Relaxed structures: Fm-3m AgCl(110) on I-42d CuGaSe2(110)

2 cells of AgCl(110) on 1 of CuGaSe2(110), with [1-12] along [1-11]; the film is strained by +1.7% and +0.3% in the plane and −1.6% along its normal. The learned potential PET-MAD placed the film on the substrate, for up to three pairs of terminations. DFT then relaxed up to 6 Å on each side of the interface, with the rest of the substrate held and the rest of the film rigid, and the same atoms of each slab alone.

The interface (24 Ag, 24 Cl, 12 Cu, 12 Ga and 24 Se atoms), relaxed in r2SCAN+rVV10:
96
Lattice="6.7912 0 0 -2.1829 6.4309 0 0 0 60.48" pbc="T T F"
Se 3.39 2.473 7.569
Se -1.146 5.7 7.911
Ga 3.076 0.388 8.49
Cu 5.298 3.41 8.515
Cu 2.5 3.028 9.711
Ga 6.724 0.004 9.909
Se 0.098 2.423 9.924
Se 2.306 5.522 9.919
Se 3.437 2.401 11.855
Ga -1.067 3.226 11.879
Se -1.071 5.647 11.899
Cu 1.205 6.423 11.864
Se 2.343 5.639 13.843
Cu 0 0 13.858
Se 0.021 2.399 13.873
Ga 2.304 3.215 13.858
Ga 3.396 0 15.836
Cu -1.091 3.215 15.836
Se -1.07 5.615 15.82
Se 3.435 2.424 15.851
Ga 0 0 17.814
Se 0.039 2.424 17.798
Cu 2.304 3.215 17.814
Se 2.326 5.615 17.829
Cu 3.396 0 19.792
Se 3.417 2.399 19.776
Ga -1.091 3.215 19.792
Se -1.052 5.639 19.807
Cu 0 0 21.769
Se 0.021 2.399 21.785
Ga 2.304 3.215 21.769
Se 2.343 5.639 21.754
Ga 3.396 0 23.747
Cu -1.091 3.215 23.747
Se -1.07 5.615 23.732
Se 3.435 2.424 23.763
Ga 6.79 0.003 25.725
Se 0.053 2.429 25.698
Cu 2.317 3.216 25.727
Se 2.327 5.609 25.737
Se 3.464 2.333 27.64
Ga -1.077 3.223 27.685
Se -1.075 5.647 27.735
Cu 1.206 6.364 27.711
Cu 6.612 0.072 29.547
Ga 2.311 3.328 29.474
Se 0.036 2.474 29.691
Se 2.205 5.665 29.752
Cl 3.163 2.545 31.539
Ag 5.339 1.095 31.726
Ag 0.76 4.539 31.731
Cl -1.447 5.878 31.814
Ag 1.908 1.082 33.607
Cl -0.241 2.772 33.578
Ag 4.187 4.283 33.579
Cl 2.034 5.998 33.737
Cl 3.12 2.717 35.473
Ag 5.407 1.148 35.553
Ag 0.865 4.323 35.555
Cl -1.371 5.918 35.585
Ag 1.975 1.096 37.456
Cl -0.268 2.704 37.456
Ag 4.28 4.312 37.456
Cl 2.036 5.919 37.456
Ag 5.371 1.096 39.37
Cl 3.127 2.704 39.37
Ag 0.884 4.312 39.37
Cl -1.36 5.919 39.37
Ag 1.975 1.096 41.284
Cl -0.268 2.704 41.284
Ag 4.28 4.312 41.284
Cl 2.036 5.919 41.284
Ag 5.371 1.096 43.198
Cl 3.127 2.704 43.198
Ag 0.884 4.312 43.198
Cl -1.36 5.919 43.198
Ag 1.975 1.096 45.112
Cl -0.268 2.704 45.112
Ag 4.28 4.312 45.112
Cl 2.036 5.919 45.112
Ag 5.371 1.096 47.026
Cl 3.127 2.704 47.026
Ag 0.884 4.312 47.026
Cl -1.36 5.919 47.026
Ag 1.97 1.095 48.894
Ag 4.274 4.31 48.894
Cl -0.263 2.708 48.981
Cl 2.041 5.924 48.981
Cl 3.14 2.695 50.806
Cl -1.347 5.911 50.806
Ag 5.39 1.09 51.039
Ag 0.902 4.306 51.039
Ag 2.02 1.06 52.554
Ag 4.325 4.275 52.554
Cl -0.229 2.688 52.89
Cl 2.075 5.904 52.89

The strained slab of Fm-3m AgCl(110) alone (24 Ag and 24 Cl atoms), relaxed in r2SCAN+rVV10:
48
Lattice="6.7912 0 0 -2.1829 6.4309 0 0 0 35.84" pbc="T T F"
Cl 3.782 2.939 6.993
Cl 0.835 0.112 7.617
Ag 5.428 1.264 7.725
Ag 1.826 3.229 8.384
Ag 4.502 4.544 9.121
Cl 2.208 5.86 9.541
Ag 2.122 0.785 9.708
Cl -0.248 3.002 9.713
Cl 3.169 2.588 11.387
Ag 5.43 1.121 11.463
Ag 1.019 4.351 11.611
Cl -1.425 5.903 11.6
Ag 1.986 1.088 13.446
Cl -0.258 2.695 13.446
Ag 4.29 4.303 13.446
Cl 2.047 5.911 13.446
Ag 5.382 1.088 15.36
Cl 3.138 2.695 15.36
Ag 0.894 4.303 15.36
Cl -1.349 5.911 15.36
Ag 1.986 1.088 17.274
Cl -0.258 2.695 17.274
Ag 4.29 4.303 17.274
Cl 2.047 5.911 17.274
Ag 5.382 1.088 19.188
Cl 3.138 2.695 19.188
Ag 0.894 4.303 19.188
Cl -1.349 5.911 19.188
Ag 1.986 1.088 21.102
Cl -0.258 2.695 21.102
Ag 4.29 4.303 21.102
Cl 2.047 5.911 21.102
Ag 5.382 1.088 23.016
Cl 3.138 2.695 23.016
Ag 0.894 4.303 23.016
Cl -1.349 5.911 23.016
Ag 1.98 1.086 24.884
Ag 4.284 4.302 24.884
Cl -0.253 2.7 24.971
Cl 2.052 5.915 24.971
Cl 3.151 2.687 26.797
Cl -1.336 5.902 26.797
Ag 5.4 1.082 27.029
Ag 0.913 4.297 27.029
Ag 2.031 1.051 28.544
Ag 4.335 4.267 28.544
Cl -0.219 2.679 28.88
Cl 2.085 5.895 28.88
